Relaxed point defects in Sn13Ge4 (Fd-3m)

Each is one defect in a periodic cell, named by the atoms that it adds and removes. Nearby atoms may have rearranged, and its site needn't be the most stable one. Unless it was free, the lattice is the bulk crystal's, which may come from another functional.

One interstitial Sn atom (Ge32Sn105, charge +2), relaxed in r2SCAN:
137
Lattice="0 17.1081 0 -17.1081 0 0 0 0 17.1081" pbc="T T T"
Ge -16.606 3.778 0.505
Ge -13.431 0.561 0.608
Ge -4.875 9.157 0.589
Ge -7.961 12.233 0.588
Sn -10.802 1.127 1.099
Sn -2.003 3.138 1.145
Sn -16.001 6.288 1.111
Sn -5.421 6.62 1.143
Sn -2.336 9.705 1.14
Sn -10.502 11.693 1.136
Sn -7.4 14.767 1.137
Sn -13.982 15.112 1.147
Sn -9.679 5.497 1.886
Sn -11.711 7.452 1.939
Sn -3.152 15.963 1.947
Sn -1.148 13.969 1.954
Sn -15.135 2.188 2.087
Sn -6.419 10.694 2.141
Sn -3.154 5.429 2.338
Sn -1.165 7.431 2.338
Sn -11.691 13.96 2.338
Sn -9.674 15.941 2.337
Sn -2 1.14 3.145
Sn -14.001 6.282 3.106
Sn -10.509 9.711 3.146
Sn -2.331 11.694 3.148
Sn -15.979 15.149 3.144
Sn -10.795 3.207 3.169
Sn -7.404 6.612 3.153
Sn -5.418 14.775 3.151
Sn -12.791 0.859 3.491
Ge -16.56 0.581 3.697
Ge -13.438 3.692 3.724
Ge -7.967 9.152 3.69
Ge -4.874 12.232 3.692
Ge -3.691 4.879 4.877
Ge -0.6 7.964 4.877
Ge -12.247 13.429 4.878
Ge -9.143 16.511 4.88
Sn -3.152 2.337 5.43
Sn -6.231 5.423 5.43
Sn -15.167 7.406 5.433
Sn -1.141 10.511 5.422
Sn -11.699 10.886 5.421
Sn -14.789 13.974 5.421
Sn -6.595 15.965 5.428
Sn -9.674 1.947 5.454
Sn -15.976 1.142 6.237
Sn -7.422 9.701 6.234
Sn -5.419 11.69 6.234
Sn -13.981 3.136 6.278
Sn -2.147 6.422 6.424
Sn -10.699 14.969 6.424
Sn -5.417 1.133 6.618
Sn -7.4 3.146 6.627
Sn -13.973 9.694 6.599
Sn -15.972 11.694 6.603
Sn -11.693 1.943 7.43
Sn -1.146 2.328 7.421
Sn -15.178 5.424 7.436
Sn -6.235 7.429 7.422
Sn -3.139 10.507 7.416
Sn -9.697 10.888 7.416
Sn -6.603 13.967 7.424
Sn -14.789 15.973 7.414
Ge -0.609 4.869 7.972
Ge -3.69 7.967 7.97
Ge -9.149 13.429 7.965
Ge -12.246 16.513 7.966
Ge -13.425 9.159 9.142
Ge -16.515 12.247 9.145
Ge -4.871 0.592 9.16
Ge -7.964 3.695 9.16
Sn -2.327 1.137 9.699
Sn -10.504 3.148 9.7
Sn -7.421 6.24 9.696
Sn -13.97 6.622 9.694
Sn -10.883 9.702 9.691
Sn -1.951 11.703 9.688
Sn -15.97 14.789 9.695
Sn -5.417 15.158 9.7
Sn -1.145 5.422 10.516
Sn -3.142 7.423 10.511
Sn -9.697 13.976 10.507
Sn -11.697 15.973 10.51
Sn -6.417 2.143 10.697
Sn -14.973 10.702 10.689
Sn -11.695 5.429 10.872
Sn -9.699 7.425 10.873
Sn -3.138 13.975 10.885
Sn -1.139 15.969 10.881
Sn -10.504 1.141 11.685
Sn -2.332 3.142 11.691
Sn -5.419 6.235 11.692
Sn -15.975 6.623 11.677
Sn -1.96 9.707 11.684
Sn -10.886 11.701 11.69
Sn -13.972 14.794 11.697
Sn -7.421 15.159 11.689
Ge -7.962 0.595 12.241
Ge -4.872 3.692 12.235
Ge -16.524 9.161 12.232
Ge -13.428 12.249 12.231
Ge -12.245 4.891 13.413
Ge -9.146 7.981 13.411
Ge -3.69 13.423 13.425
Ge -0.595 16.512 13.427
Sn -11.705 2.345 13.947
Sn -14.785 5.443 13.947
Sn -1.159 1.943 13.964
Sn -6.603 7.424 13.964
Sn -9.7 10.52 13.965
Sn -3.143 10.881 13.966
Sn -6.235 13.969 13.961
Sn -15.161 15.962 13.987
Sn -7.403 1.131 14.783
Sn -5.417 3.139 14.773
Sn -15.976 9.715 14.77
Sn -13.97 11.698 14.77
Sn -10.702 6.445 14.946
Sn -2.145 14.967 14.968
Sn -13.988 1.172 15.127
Sn -15.992 3.164 15.106
Sn -5.42 9.698 15.154
Sn -7.421 11.694 15.151
Sn -9.677 2.39 15.909
Sn -14.783 7.442 15.943
Sn -3.149 1.943 15.964
Sn -6.575 5.43 15.961
Sn -11.694 10.524 15.963
Sn -1.146 10.876 15.969
Sn -15.177 13.957 15.967
Sn -6.231 15.96 15.968
Ge -9.128 4.913 16.476
Ge -12.245 7.982 16.5
Ge -0.609 13.42 16.52
Ge -3.69 16.512 16.513
